Relaxed structures from a DFT study of a stack of MoS2, WS2 and WS2 (bottom to top) in AbA BaB CbC stacking; sites lettered from the bottom, anions in capitals, strained to a common lattice

They can include metastable forms, forms that only their symmetry keeps from distorting, and reference structures, such as a clean host or a free molecule. Many lattices were held, and may come from another functional.

A free-standing sheet (1 Mo, 6 S and 2 W atoms), relaxed in r2SCAN+rVV10:
9
Lattice="2.7476 -1.5863 0 2.7476 1.5863 0 0 0 30" pbc="T T F"
S 0 0 7.184
Mo 1.832 0 8.742
S 0 0 10.3
S 1.832 0 13.428
W 0 0 14.993
S 1.832 0 16.558
S 3.663 0 19.686
W 1.832 0 21.252
S 3.663 0 22.817

A free-standing sheet (1 Mo, 6 S and 2 W atoms), relaxed in rev-vdW-DF2:
9
Lattice="2.7435 -1.584 0 2.7435 1.584 0 0 0 30" pbc="T T F"
S 0 0 7.218
Mo 1.829 0 8.787
S 0 0 10.358
S 1.829 0 13.41
W 0 0 14.991
S 1.829 0 16.571
S 3.658 0 19.622
W 1.829 0 21.203
S 3.658 0 22.782

A free-standing sheet (1 Mo, 6 S and 2 W atoms), relaxed in optB86b-vdW:
9
Lattice="2.7419 -1.583 0 2.7419 1.583 0 0 0 30" pbc="T T F"
S 0 0 7.2
Mo 1.828 0 8.77
S 0 0 10.341
S 1.828 0 13.408
W 0 0 14.99
S 1.828 0 16.57
S 3.656 0 19.64
W 1.828 0 21.221
S 3.656 0 22.8

A free-standing sheet (1 Mo, 6 S and 2 W atoms), relaxed in LDA:
9
Lattice="2.7085 -1.5637 0 2.7085 1.5637 0 0 0 30" pbc="T T F"
S 0 0 7.376
Mo 1.806 0 8.93
S 0 0 10.486
S 1.806 0 13.417
W 0 0 14.986
S 1.806 0 16.552
S 3.611 0 19.494
W 1.806 0 21.062
S 3.611 0 22.628
